Relaxed structures from a DFT study of the fcc Rh(111) / MnP-type NiSi(010) junction

They can include metastable forms and reference structures, such as a clean host or a free molecule. Learned potentials proposed many of the starting structures, and made any amorphous part.

The stack (Ni72Rh115Si72), relaxed in r2SCAN under constraints:
259
Lattice="11.6777 0 0 -0.8837 12.2543 0 0 0 35" pbc="T T F"
Rh 8.601 0.348 6.5
Rh 3.993 0.881 6.5
Rh 11.063 1.414 6.5
Rh 6.455 1.947 6.5
Rh 1.847 2.48 6.5
Rh 8.916 3.012 6.5
Rh 4.308 3.545 6.5
Rh 11.378 4.078 6.5
Rh 6.77 4.611 6.5
Rh 2.162 5.144 6.5
Rh 9.232 5.676 6.5
Rh 4.624 6.209 6.5
Rh 0.016 6.742 6.5
Rh 7.086 7.275 6.5
Rh 2.478 7.808 6.5
Rh 9.548 8.34 6.5
Rh 4.94 8.873 6.5
Rh 0.332 9.406 6.5
Rh 7.401 9.939 6.5
Rh 2.793 10.472 6.5
Rh 9.863 11.004 6.5
Rh 5.255 11.537 6.5
Rh 0.647 12.07 6.5
Rh 10.138 0.172 8.698
Rh 5.53 0.705 8.698
Rh 0.922 1.238 8.698
Rh 7.992 1.771 8.698
Rh 3.384 2.303 8.698
Rh 10.453 2.836 8.698
Rh 5.845 3.369 8.698
Rh 1.237 3.902 8.698
Rh 8.307 4.435 8.698
Rh 3.699 4.967 8.698
Rh 10.769 5.5 8.698
Rh 6.161 6.033 8.698
Rh 1.553 6.566 8.698
Rh 8.623 7.099 8.698
Rh 4.015 7.631 8.698
Rh 11.085 8.164 8.698
Rh 6.477 8.697 8.698
Rh 1.869 9.23 8.698
Rh 8.938 9.763 8.698
Rh 4.33 10.295 8.698
Rh -0.278 10.828 8.698
Rh 6.792 11.361 8.698
Rh 2.184 11.894 8.698
Rh 7.069 0.533 10.861
Rh 2.455 1.062 10.881
Rh 9.53 1.597 10.854
Rh 4.917 2.125 10.873
Rh 0.316 2.661 10.88
Rh 7.377 3.197 10.864
Rh 2.774 3.722 10.88
Rh 9.848 4.259 10.858
Rh 5.23 4.794 10.869
Rh 0.631 5.32 10.878
Rh 7.696 5.859 10.866
Rh 3.091 6.389 10.88
Rh 10.16 6.926 10.863
Rh 5.557 7.46 10.877
Rh 0.947 7.985 10.874
Rh 8.018 8.525 10.871
Rh 3.414 9.053 10.858
Rh 10.491 9.594 10.86
Rh 5.871 10.124 10.856
Rh 1.27 10.651 10.881
Rh 8.343 11.185 10.853
Rh 3.715 11.724 10.868
Rh -0.875 12.251 10.861
Rh 8.604 0.362 13.043
Rh 11.067 1.399 13.04
Rh 8.918 3.016 13.035
Rh 9.239 5.675 13.041
Rh 9.577 8.37 13.029
Rh 7.407 9.966 13.034
Rh 5.259 11.546 13.03
Rh 3.982 0.893 13.084
Rh 6.463 1.955 13.061
Rh 1.849 2.482 13.128
Rh 4.308 3.527 13.072
Rh -0.289 4.091 13.08
Rh 6.767 4.61 13.072
Rh 2.164 5.141 13.078
Rh 4.636 6.236 13.073
Rh 0.017 6.739 13.073
Rh 7.091 7.274 13.066
Rh 2.497 7.82 13.055
Rh 4.957 8.885 13.088
Rh 0.35 9.406 13.088
Rh 2.806 10.478 13.073
Rh 9.891 11.006 13.071
Rh 0.648 12.071 13.081
Rh 10.121 0.133 15.246
Rh 10.428 2.819 15.182
Rh 5.835 3.358 15.249
Rh 3.712 4.925 15.191
Rh 8.667 7.123 15.151
Rh 1.909 9.221 15.247
Rh 4.35 10.332 15.229
Rh 5.531 0.679 15.29
Rh 0.91 1.202 15.318
Rh 8.291 4.46 15.316
Rh 1.563 6.583 15.299
Rh -0.566 8.166 15.303
Rh 6.509 8.758 15.329
Rh 8.952 9.786 15.258
Rh 6.781 11.394 15.262
Rh 8.035 1.756 15.393
Rh 10.738 5.518 15.375
Rh 6.151 6.042 15.406
Rh 4.039 7.669 15.401
Rh 2.183 11.837 15.378
Rh 3.365 2.293 15.476
Rh 1.192 3.897 15.506
Rh -0.273 10.756 15.506
Si 10.935 1.378 17.072
Si 8.231 6.027 17.137
Si 4 0.652 17.211
Si 6.551 1.765 17.157
Si 8.772 3.155 17.205
Si 2.759 4.178 17.233
Si 0.588 5.645 17.191
Si 5.709 7.731 17.195
Si 0.645 12.063 17.201
Si 2.511 7.578 17.258
Ni 8.242 8.359 17.28
Si 10.235 9.546 17.264
Si 7.012 10.228 17.292
Ni 11.007 3.697 17.395
Ni 6.662 4.404 17.413
Ni 4.266 5.98 17.374
Ni 3.293 9.714 17.448
Ni 8.704 0.123 17.495
Ni 0.757 9.123 17.542
Ni 5.191 11.666 17.485
Ni 1.529 2.218 17.649
Ni 4.689 3.001 17.62
Ni 10.37 7.075 17.605
Ni 6.294 6.314 18.878
Ni 2.344 5.943 18.998
Ni 8.767 10.25 19.039
Si 10.413 0.151 19.114
Si 4.623 4.748 19.117
Si 0.49 7.494 19.122
Ni 4.264 7.881 19.122
Si 4.917 10.062 19.079
Ni -0.349 10.868 19.076
Ni 2.494 0.362 19.187
Si 7.286 0.441 19.241
Ni 5.037 1.01 19.248
Ni 6.96 2.748 19.236
Ni 6.753 8.644 19.184
Si 1.912 10.29 19.151
Si 3.204 2.531 19.253
Si 0.093 2.967 19.325
Ni -0.22 5.339 19.302
Si 8.977 7.874 19.313
Ni 9.543 3.426 19.393
Si 7.844 4.837 19.381
Si 0.778 0.123 20.807
Si 1.302 4.692 20.819
Si 2.591 7.48 20.751
Ni 0.757 9.033 20.822
Si 10.215 9.621 20.777
Si 3.037 11.978 20.849
Ni 10.669 1.634 20.888
Si 8.433 2.142 20.883
Ni 1.561 2.277 20.905
Si 5.306 2.581 20.899
Ni 6.024 4.736 20.939
Si 9.77 5.117 20.891
Ni 7.911 6.604 20.923
Si 5.693 7.222 20.852
Ni 10.521 7.249 20.862
Ni 3.329 9.641 20.863
Si 7.067 10.013 20.882
Ni 5.241 11.497 20.894
Ni 7.859 12.094 20.904
Ni 3.459 4.108 20.963
Si 10.44 0.08 22.54
Ni 2.468 0.379 22.52
Si 7.264 0.512 22.544
Si 0.091 2.978 22.528
Ni 9.558 3.491 22.527
Ni -0.195 5.325 22.508
Si 4.565 5.464 22.536
Ni 2.349 5.961 22.517
Si 0.555 7.474 22.507
Ni 4.253 7.774 22.52
Si 9.063 7.892 22.526
Ni 6.846 8.406 22.534
Si 5.027 9.903 22.531
Ni 8.785 10.215 22.526
Si 1.875 10.296 22.516
Ni -0.328 10.829 22.511
Ni 5.052 1.017 22.556
Si 3.239 2.503 22.568
Ni 6.983 2.856 22.55
Si 7.735 4.99 22.554
Si 0.785 0.17 24.19
Ni 10.635 1.677 24.19
Si 8.429 2.203 24.19
Ni 1.532 2.306 24.19
Si 5.28 2.621 24.19
Ni 3.451 4.128 24.19
Si 1.246 4.654 24.19
Ni 6.026 4.757 24.19
Si 9.774 5.072 24.19
Ni 7.946 6.579 24.19
Si 5.74 7.105 24.19
Ni 10.521 7.208 24.19
Si 2.591 7.523 24.19
Ni 0.762 9.03 24.19
Si 10.235 9.556 24.19
Ni 3.337 9.659 24.19
Si 7.085 9.973 24.19
Ni 5.256 11.48 24.19
Si 3.051 12.007 24.19
Ni 7.831 12.11 24.19
Si 10.412 0.1 25.856
Ni 2.482 0.414 25.856
Si 7.262 0.517 25.856
Ni 5.057 1.043 25.856
Si 3.229 2.551 25.856
Ni 6.976 2.865 25.856
Si 0.079 2.968 25.856
Ni 9.551 3.494 25.856
Si 7.723 5.001 25.856
Ni -0.207 5.316 25.856
Si 4.573 5.419 25.856
Ni 2.368 5.945 25.856
Si 0.54 7.452 25.856
Ni 4.287 7.767 25.856
Si 9.068 7.87 25.856
Ni 6.862 8.396 25.856
Si 5.034 9.903 25.856
Ni 8.782 10.218 25.856
Si 1.884 10.321 25.856
Ni -0.321 10.847 25.856
Si 0.785 0.17 27.523
Ni 10.635 1.677 27.523
Si 8.429 2.203 27.523
Ni 1.532 2.306 27.523
Si 5.28 2.621 27.523
Ni 3.451 4.128 27.523
Si 1.246 4.654 27.523
Ni 6.026 4.757 27.523
Si 9.774 5.072 27.523
Ni 7.946 6.579 27.523
Si 5.74 7.105 27.523
Ni 10.521 7.208 27.523
Si 2.591 7.523 27.523
Ni 0.762 9.03 27.523
Si 10.235 9.556 27.523
Ni 3.337 9.659 27.523
Si 7.085 9.973 27.523
Ni 5.256 11.48 27.523
Si 3.051 12.007 27.523
Ni 7.831 12.11 27.523

The stack (Ni71Rh114Si71), relaxed in r2SCAN under constraints:
256
Lattice="11.6777 0 0 -0.8837 12.2543 0 0 0 35" pbc="T T F"
Rh 8.601 0.348 6.5
Rh 3.993 0.881 6.5
Rh 11.063 1.414 6.5
Rh 6.455 1.947 6.5
Rh 1.847 2.48 6.5
Rh 8.916 3.012 6.5
Rh 4.308 3.545 6.5
Rh 11.378 4.078 6.5
Rh 6.77 4.611 6.5
Rh 2.162 5.144 6.5
Rh 9.232 5.676 6.5
Rh 4.624 6.209 6.5
Rh 0.016 6.742 6.5
Rh 7.086 7.275 6.5
Rh 2.478 7.808 6.5
Rh 9.548 8.34 6.5
Rh 4.94 8.873 6.5
Rh 0.332 9.406 6.5
Rh 7.401 9.939 6.5
Rh 2.793 10.472 6.5
Rh 9.863 11.004 6.5
Rh 5.255 11.537 6.5
Rh 0.647 12.07 6.5
Rh 10.138 0.172 8.698
Rh 5.53 0.705 8.698
Rh 0.922 1.238 8.698
Rh 7.992 1.771 8.698
Rh 3.384 2.303 8.698
Rh 10.453 2.836 8.698
Rh 5.845 3.369 8.698
Rh 1.237 3.902 8.698
Rh 8.307 4.435 8.698
Rh 3.699 4.967 8.698
Rh 10.769 5.5 8.698
Rh 6.161 6.033 8.698
Rh 1.553 6.566 8.698
Rh 8.623 7.099 8.698
Rh 4.015 7.631 8.698
Rh 11.085 8.164 8.698
Rh 6.477 8.697 8.698
Rh 1.869 9.23 8.698
Rh 8.938 9.763 8.698
Rh 4.33 10.295 8.698
Rh -0.278 10.828 8.698
Rh 6.792 11.361 8.698
Rh 2.184 11.894 8.698
Rh 0 0.007 10.846
Rh 8.328 11.182 10.847
Rh 7.067 0.531 10.866
Rh 2.472 1.067 10.86
Rh 9.536 1.611 10.857
Rh 4.927 2.133 10.86
Rh 0.315 2.669 10.867
Rh 7.387 3.194 10.867
Rh 2.775 3.732 10.875
Rh 9.849 4.266 10.861
Rh 5.234 4.794 10.872
Rh 0.626 5.328 10.867
Rh 7.691 5.859 10.879
Rh 3.091 6.391 10.883
Rh 10.149 6.922 10.878
Rh 5.55 7.452 10.87
Rh 0.943 7.986 10.873
Rh 7.999 8.519 10.882
Rh 3.401 9.049 10.892
Rh 10.483 9.579 10.862
Rh 5.857 10.118 10.862
Rh 1.265 10.649 10.883
Rh 3.724 11.711 10.881
Rh 8.635 0.376 13.01
Rh 9.876 11.011 12.999
Rh 0.664 12.079 13.031
Rh 4.012 0.88 13.06
Rh 11.069 1.444 13.069
Rh 6.469 1.933 13.062
Rh 1.851 2.48 13.058
Rh 8.931 3.035 13.072
Rh 4.311 3.554 13.063
Rh -0.294 4.079 13.074
Rh 6.753 4.607 13.078
Rh 2.152 5.153 13.084
Rh 9.226 5.68 13.071
Rh 4.633 6.225 13.089
Rh -0.001 6.751 13.072
Rh 7.065 7.286 13.114
Rh 2.481 7.809 13.123
Rh 9.526 8.358 13.067
Rh 4.959 8.854 13.07
Rh 0.355 9.398 13.091
Rh 7.387 9.934 13.066
Rh 2.804 10.468 13.111
Rh 5.271 11.541 13.085
Rh 10.186 0.167 15.214
Rh 0.938 1.222 15.218
Rh 3.379 2.3 15.241
Rh 5.827 3.296 15.238
Rh 8.263 4.438 15.227
Rh 1.496 6.566 15.241
Rh 8.901 9.804 15.212
Rh -0.252 10.856 15.181
Rh 6.856 11.409 15.186
Rh 8.062 1.772 15.305
Rh 3.658 4.945 15.343
Rh 10.738 5.497 15.263
Rh 8.546 7.13 15.329
Rh 4.03 7.648 15.319
Rh 11.034 8.139 15.332
Rh 4.483 10.246 15.288
Rh 2.25 11.92 15.342
Rh 5.584 0.707 15.437
Rh 1.246 3.876 15.376
Rh 6.11 5.9 15.409
Rh 10.446 2.878 15.496
Rh 1.92 9.214 15.567
Si 6.303 10.052 16.939
Ni 6.242 7.839 17.05
Si 3.842 11.552 17.13
Si 9.74 1.392 17.183
Si 2.895 3.703 17.214
Si 7.715 6.055 17.244
Si 4.407 6.25 17.169
Si 8.582 8.578 17.182
Ni 10.435 9.844 17.215
Si 1.173 11.11 17.17
Si 6.912 1.729 17.287
Si -0.073 4.154 17.254
Ni 2.168 1.474 17.424
Si 0.536 8.516 17.358
Ni 8.385 11.326 17.427
Ni -0.825 12.236 17.351
Ni 4.688 2.147 17.46
Ni 6.682 4.056 17.468
Ni 9.386 4.53 17.476
Ni -0.435 6.482 17.494
Ni 2.297 7.132 17.546
Ni 4.04 9.101 17.531
Ni 5.813 0.411 19.02
Ni 8.385 1.036 19.028
Si 0.503 1.345 19.036
Ni 10.389 2.816 19.016
Si 8.159 3.366 19.038
Ni 1.289 3.49 19.016
Si 5.022 3.767 19.017
Ni 3.256 5.263 19.013
Si 1.052 5.834 19.02
Ni 5.79 5.943 19.008
Si 6.727 11.148 19.045
Si 3.588 0.956 19.093
Si 9.56 6.175 19.053
Ni 7.723 7.642 19.09
Si 5.517 8.315 19.121
Ni 10.248 8.331 19.117
Si 2.372 8.716 19.112
Ni 0.471 10.157 19.113
Si 9.911 10.827 19.106
Ni 2.998 10.886 19.114
Si 10.11 1.288 20.687
Si 6.961 1.671 20.699
Ni 4.767 2.218 20.725
Si 2.963 3.732 20.699
Ni 6.702 4.014 20.715
Si -0.173 4.105 20.685
Ni 9.297 4.629 20.737
Si 7.469 6.123 20.738
Ni -0.45 6.448 20.712
Si 4.342 6.576 20.681
Ni 2.128 7.095 20.741
Si 0.28 8.578 20.736
Ni 4.024 8.948 20.745
Si 8.766 9.034 20.683
Ni 6.573 9.574 20.744
Si 4.751 11.103 20.692
Ni 8.458 11.395 20.731
Si 1.55 11.518 20.729
Ni 2.169 1.608 20.757
Ni -0.641 12.03 20.753
Ni 5.856 0.403 22.386
Si 3.653 0.923 22.381
Ni 8.431 1.03 22.373
Si 0.48 1.357 22.394
Ni 10.357 2.849 22.379
Si 8.149 3.361 22.379
Ni 1.261 3.481 22.383
Si 5 3.791 22.378
Ni 3.193 5.297 22.374
Si 0.981 5.807 22.381
Ni 5.76 5.919 22.385
Si 9.506 6.232 22.373
Ni 7.683 7.742 22.386
Si 5.474 8.256 22.389
Ni 10.239 8.373 22.364
Si 2.313 8.696 22.382
Ni 0.475 10.193 22.39
Si 9.937 10.713 22.378
Ni 3.052 10.836 22.362
Si 6.785 11.156 22.392
Si 10.131 1.265 24.039
Ni 2.201 1.58 24.039
Si 6.981 1.683 24.039
Ni 4.776 2.209 24.039
Si 2.948 3.716 24.039
Ni 6.695 4.031 24.039
Si -0.202 4.134 24.039
Ni 9.27 4.66 24.039
Si 7.442 6.167 24.039
Ni 11.19 6.482 24.039
Si 4.292 6.585 24.039
Ni 2.087 7.111 24.039
Si 0.259 8.618 24.039
Ni 4.006 8.932 24.039
Si 8.787 9.035 24.039
Ni 6.581 9.562 24.039
Si 4.753 11.069 24.039
Ni 8.501 11.383 24.039
Si 1.603 11.486 24.039
Ni -0.602 12.012 24.039
Ni 5.859 0.392 25.705
Si 3.654 0.918 25.705
Ni 8.434 1.021 25.705
Si 0.504 1.335 25.705
Ni 10.354 2.843 25.705
Si 8.148 3.369 25.705
Ni 1.251 3.472 25.705
Si 4.998 3.786 25.705
Ni 3.17 5.293 25.705
Si 0.965 5.82 25.705
Ni 5.745 5.922 25.705
Si 9.493 6.237 25.705
Ni 7.664 7.744 25.705
Si 5.459 8.27 25.705
Ni 10.239 8.373 25.705
Si 2.309 8.688 25.705
Ni 0.481 10.195 25.705
Si 9.954 10.721 25.705
Ni 3.056 10.824 25.705
Si 6.804 11.139 25.705
Si 10.131 1.265 27.372
Ni 2.201 1.58 27.372
Si 6.981 1.683 27.372
Ni 4.776 2.209 27.372
Si 2.948 3.716 27.372
Ni 6.695 4.031 27.372
Si -0.202 4.134 27.372
Ni 9.27 4.66 27.372
Si 7.442 6.167 27.372
Ni 11.19 6.482 27.372
Si 4.292 6.585 27.372
Ni 2.087 7.111 27.372
Si 0.259 8.618 27.372
Ni 4.006 8.932 27.372
Si 8.787 9.035 27.372
Ni 6.581 9.562 27.372
Si 4.753 11.069 27.372
Ni 8.501 11.383 27.372
Si 1.603 11.486 27.372
Ni -0.602 12.012 27.372

The stack (Ni70Rh114Si70), relaxed in r2SCAN under constraints:
254
Lattice="11.6777 0 0 -0.8837 12.2543 0 0 0 35" pbc="T T F"
Rh 8.601 0.348 6.5
Rh 3.993 0.881 6.5
Rh 11.063 1.414 6.5
Rh 6.455 1.947 6.5
Rh 1.847 2.48 6.5
Rh 8.916 3.012 6.5
Rh 4.308 3.545 6.5
Rh 11.378 4.078 6.5
Rh 6.77 4.611 6.5
Rh 2.162 5.144 6.5
Rh 9.232 5.676 6.5
Rh 4.624 6.209 6.5
Rh 0.016 6.742 6.5
Rh 7.086 7.275 6.5
Rh 2.478 7.808 6.5
Rh 9.548 8.34 6.5
Rh 4.94 8.873 6.5
Rh 0.332 9.406 6.5
Rh 7.401 9.939 6.5
Rh 2.793 10.472 6.5
Rh 9.863 11.004 6.5
Rh 5.255 11.537 6.5
Rh 0.647 12.07 6.5
Rh 10.138 0.172 8.698
Rh 5.53 0.705 8.698
Rh 0.922 1.238 8.698
Rh 7.992 1.771 8.698
Rh 3.384 2.303 8.698
Rh 10.453 2.836 8.698
Rh 5.845 3.369 8.698
Rh 1.237 3.902 8.698
Rh 8.307 4.435 8.698
Rh 3.699 4.967 8.698
Rh 10.769 5.5 8.698
Rh 6.161 6.033 8.698
Rh 1.553 6.566 8.698
Rh 8.623 7.099 8.698
Rh 4.015 7.631 8.698
Rh 11.085 8.164 8.698
Rh 6.477 8.697 8.698
Rh 1.869 9.23 8.698
Rh 8.938 9.763 8.698
Rh 4.33 10.295 8.698
Rh -0.278 10.828 8.698
Rh 6.792 11.361 8.698
Rh 2.184 11.894 8.698
Rh 7.073 0.521 10.865
Rh 2.459 1.06 10.866
Rh 9.528 1.59 10.879
Rh 4.927 2.121 10.866
Rh 0.32 2.657 10.869
Rh 7.386 3.2 10.858
Rh 2.782 3.723 10.874
Rh 9.853 4.257 10.872
Rh 5.241 4.795 10.873
Rh 0.639 5.334 10.867
Rh 7.702 5.86 10.871
Rh 3.095 6.387 10.869
Rh 10.164 6.925 10.88
Rh 5.557 7.457 10.862
Rh 0.945 7.989 10.869
Rh 8.015 8.521 10.868
Rh 3.399 9.055 10.874
Rh 10.481 9.583 10.872
Rh 5.857 10.118 10.865
Rh 1.258 10.649 10.868
Rh 8.328 11.18 10.865
Rh 3.708 11.715 10.881
Rh 10.787 12.246 10.872
Rh 6.481 1.935 13.028
Rh -0.261 4.085 13.042
Rh 7.375 9.949 13.05
Rh 8.614 0.33 13.099
Rh 3.969 0.862 13.094
Rh 11.061 1.421 13.068
Rh 1.867 2.482 13.089
Rh 8.92 3.014 13.052
Rh 4.32 3.528 13.062
Rh 6.777 4.637 13.074
Rh 2.182 5.128 13.074
Rh 9.238 5.673 13.065
Rh 4.642 6.229 13.067
Rh 0.018 6.768 13.083
Rh 7.093 7.272 13.068
Rh 2.468 7.803 13.068
Rh 9.547 8.354 13.085
Rh 4.931 8.879 13.061
Rh 0.349 9.415 13.085
Rh 2.771 10.481 13.109
Rh 9.851 11.004 13.071
Rh 5.239 11.553 13.065
Rh 0.673 12.057 13.056
Rh 5.492 0.78 15.234
Rh 0.935 1.189 15.177
Rh 8.021 1.766 15.225
Rh 10.491 2.891 15.238
Rh 5.888 3.357 15.207
Rh 3.765 4.952 15.233
Rh 10.791 5.498 15.226
Rh 1.543 6.521 15.244
Rh 3.983 7.637 15.216
Rh 6.45 8.694 15.241
Rh 8.853 9.778 15.201
Rh -0.277 10.867 15.215
Rh 3.414 2.276 15.341
Rh 8.319 4.414 15.268
Rh 8.653 7.089 15.324
Rh 4.264 10.334 15.277
Rh 11.043 8.221 15.437
Rh 6.702 11.357 15.431
Rh 10.169 0.178 15.524
Rh 1.288 3.873 15.462
Rh 6.156 6.064 15.516
Rh 1.84 9.155 15.456
Si 4.835 11.782 17.124
Si 9.917 2 17.213
Si 1.683 2.08 17.153
Si 5.988 4.473 17.248
Si 2.749 4.936 17.249
Si 10.354 6.838 17.185
Si 7.402 7.361 17.228
Si 3.456 9.359 17.212
Si 0.309 9.715 17.184
Ni 3.467 0.463 17.251
Si 7.947 11.81 17.335
Ni 5.267 2.241 17.369
Ni 7.78 2.926 17.427
Ni 9.769 4.566 17.374
Ni 0.541 5.368 17.432
Ni 2.559 7.269 17.42
Ni 5.187 7.774 17.424
Ni 7.125 9.692 17.446
Ni 9.759 10.307 17.427
Ni -0.125 12.166 17.39
Si 6.725 1.599 18.95
Si 3.607 2.017 18.9
Ni 1.788 3.542 18.929
Ni 4.322 4.206 18.923
Si 8.08 4.521 18.947
Si 4.049 6.529 18.95
Ni 10.806 8.456 18.919
Ni 1.682 9.147 18.947
Ni 3.621 10.913 18.949
Si 1.426 11.494 18.875
Ni 11.548 1.758 18.972
Si 11.228 4.034 18.974
Ni 6.281 6.014 18.964
Ni 8.839 6.659 18.958
Si 0.897 6.984 18.95
Si 8.606 9.001 18.954
Si 5.428 9.393 18.973
Ni 6.177 11.546 18.995
Si 9.944 11.871 19.017
Ni 8.942 1.086 19.054
Ni 3.385 0.481 20.625
Si 1.579 1.991 20.606
Ni 5.285 2.292 20.613
Si 10.085 2.42 20.625
Ni 7.86 2.928 20.621
Si 6.036 4.431 20.6
Ni 9.786 4.753 20.633
Si 2.894 4.852 20.601
Ni 0.688 5.379 20.602
Si 10.547 6.895 20.597
Ni 2.613 7.202 20.62
Si 7.396 7.304 20.618
Ni 5.187 7.825 20.633
Si 3.368 9.342 20.612
Ni 7.122 9.635 20.631
Si 0.239 9.761 20.597
Ni -0.036 12.105 20.61
Si 4.704 12.209 20.623
Ni 9.711 10.269 20.653
Si 7.88 11.75 20.662
Ni 8.968 1.115 22.28
Si 6.755 1.637 22.271
Ni 11.551 1.748 22.273
Si 3.607 2.06 22.28
Ni 1.786 3.566 22.274
Si 11.259 4.094 22.273
Ni 4.354 4.194 22.27
Si 8.092 4.507 22.274
Ni 6.274 6.012 22.274
Si 4.067 6.532 22.275
Ni 8.856 6.64 22.279
Si 0.919 6.955 22.269
Ni 10.784 8.462 22.276
Si 8.576 8.974 22.285
Ni 1.674 9.093 22.275
Si 5.413 9.408 22.28
Ni 3.593 10.917 22.284
Si 1.388 11.433 22.279
Ni 6.164 11.541 22.282
Si 9.93 11.87 22.28
Ni 3.388 0.477 23.937
Si 1.56 1.984 23.937
Ni 5.307 2.298 23.937
Si 10.088 2.401 23.937
Ni 7.882 2.927 23.937
Si 6.054 4.434 23.937
Ni 9.802 4.749 23.937
Si 2.904 4.852 23.937
Ni 0.699 5.378 23.937
Si 10.548 6.885 23.937
Ni 2.618 7.2 23.937
Si 7.399 7.303 23.937
Ni 5.193 7.829 23.937
Si 3.365 9.336 23.937
Ni 7.113 9.651 23.937
Si 0.215 9.754 23.937
Ni 9.688 10.28 23.937
Si 7.859 11.787 23.937
Ni -0.071 12.102 23.937
Si 4.71 12.205 23.937
Ni 8.966 1.11 25.603
Si 6.76 1.636 25.603
Ni 11.541 1.739 25.603
Si 3.611 2.054 25.603
Ni 1.782 3.561 25.603
Si 11.255 4.087 25.603
Ni 4.357 4.19 25.603
Si 8.105 4.505 25.603
Ni 6.277 6.012 25.603
Si 4.071 6.538 25.603
Ni 8.852 6.641 25.603
Si 0.921 6.956 25.603
Ni 10.771 8.463 25.603
Si 8.566 8.989 25.603
Ni 1.668 9.092 25.603
Si 5.416 9.406 25.603
Ni 3.587 10.914 25.603
Si 1.382 11.44 25.603
Ni 6.162 11.543 25.603
Si 9.91 11.857 25.603
Ni 3.388 0.477 27.269
Si 1.56 1.984 27.269
Ni 5.307 2.298 27.269
Si 10.088 2.401 27.269
Ni 7.882 2.927 27.269
Si 6.054 4.434 27.269
Ni 9.802 4.749 27.269
Si 2.904 4.852 27.269
Ni 0.699 5.378 27.269
Si 10.548 6.885 27.269
Ni 2.618 7.2 27.269
Si 7.399 7.303 27.269
Ni 5.193 7.829 27.269
Si 3.365 9.336 27.269
Ni 7.113 9.651 27.269
Si 0.215 9.754 27.269
Ni 9.688 10.28 27.269
Si 7.859 11.787 27.269
Ni -0.071 12.102 27.269
Si 4.71 12.205 27.269

One of the parted halves (Rh115), relaxed in r2SCAN with the first 46 atoms held:
115
Lattice="11.6777 0 0 -0.8837 12.2543 0 0 0 35" pbc="T T F"
Rh 8.601 0.348 6.5
Rh 3.993 0.881 6.5
Rh 11.063 1.414 6.5
Rh 6.455 1.947 6.5
Rh 1.847 2.48 6.5
Rh 8.916 3.012 6.5
Rh 4.308 3.545 6.5
Rh 11.378 4.078 6.5
Rh 6.77 4.611 6.5
Rh 2.162 5.144 6.5
Rh 9.232 5.676 6.5
Rh 4.624 6.209 6.5
Rh 0.016 6.742 6.5
Rh 7.086 7.275 6.5
Rh 2.478 7.808 6.5
Rh 9.548 8.34 6.5
Rh 4.94 8.873 6.5
Rh 0.332 9.406 6.5
Rh 7.401 9.939 6.5
Rh 2.793 10.472 6.5
Rh 9.863 11.004 6.5
Rh 5.255 11.537 6.5
Rh 0.647 12.07 6.5
Rh 10.138 0.172 8.698
Rh 5.53 0.705 8.698
Rh 0.922 1.238 8.698
Rh 7.992 1.771 8.698
Rh 3.384 2.303 8.698
Rh 10.453 2.836 8.698
Rh 5.845 3.369 8.698
Rh 1.237 3.902 8.698
Rh 8.307 4.435 8.698
Rh 3.699 4.967 8.698
Rh 10.769 5.5 8.698
Rh 6.161 6.033 8.698
Rh 1.553 6.566 8.698
Rh 8.623 7.099 8.698
Rh 4.015 7.631 8.698
Rh 11.085 8.164 8.698
Rh 6.477 8.697 8.698
Rh 1.869 9.23 8.698
Rh 8.938 9.763 8.698
Rh 4.33 10.295 8.698
Rh -0.278 10.828 8.698
Rh 6.792 11.361 8.698
Rh 2.184 11.894 8.698
Rh 7.067 0.529 10.885
Rh 2.46 1.062 10.885
Rh 9.529 1.595 10.886
Rh 4.921 2.128 10.886
Rh 0.313 2.66 10.886
Rh 7.383 3.193 10.886
Rh 2.775 3.726 10.886
Rh 9.844 4.259 10.885
Rh 5.236 4.792 10.886
Rh 0.629 5.324 10.886
Rh 7.699 5.857 10.886
Rh 3.09 6.39 10.886
Rh 10.16 6.923 10.885
Rh 5.552 7.455 10.886
Rh 0.944 7.988 10.885
Rh 8.014 8.521 10.886
Rh 3.406 9.053 10.886
Rh 10.476 9.587 10.884
Rh 5.868 10.119 10.886
Rh 1.26 10.653 10.885
Rh 8.33 11.186 10.886
Rh 3.722 11.718 10.886
Rh 10.791 12.251 10.886
Rh 8.605 0.354 13.079
Rh 3.997 0.886 13.08
Rh 11.068 1.42 13.079
Rh 6.459 1.951 13.079
Rh 1.852 2.485 13.079
Rh 8.921 3.018 13.08
Rh 4.313 3.55 13.08
Rh 11.382 4.084 13.079
Rh 6.775 4.616 13.079
Rh 2.167 5.149 13.079
Rh 9.237 5.682 13.079
Rh 4.629 6.215 13.079
Rh 0.021 6.746 13.079
Rh 7.091 7.28 13.08
Rh 2.482 7.813 13.08
Rh 9.553 8.346 13.078
Rh 4.945 8.879 13.08
Rh 0.337 9.411 13.079
Rh 7.407 9.945 13.079
Rh 2.798 10.476 13.078
Rh 9.868 11.01 13.08
Rh 5.26 11.542 13.079
Rh 0.652 12.075 13.078
Rh 10.144 0.179 15.235
Rh 5.535 0.71 15.235
Rh 0.927 1.243 15.235
Rh 7.996 1.774 15.235
Rh 3.389 2.307 15.235
Rh 10.459 2.841 15.235
Rh 5.851 3.375 15.234
Rh 1.244 3.909 15.235
Rh 8.312 4.44 15.235
Rh 3.703 4.972 15.235
Rh 10.773 5.504 15.235
Rh 6.168 6.038 15.235
Rh 1.559 6.57 15.235
Rh 8.628 7.104 15.235
Rh 4.02 7.637 15.235
Rh -0.589 8.169 15.234
Rh 6.482 8.702 15.235
Rh 1.875 9.234 15.234
Rh 8.944 9.768 15.235
Rh 4.335 10.299 15.235
Rh -0.272 10.832 15.235
Rh 6.797 11.366 15.235
Rh 2.19 11.899 15.234
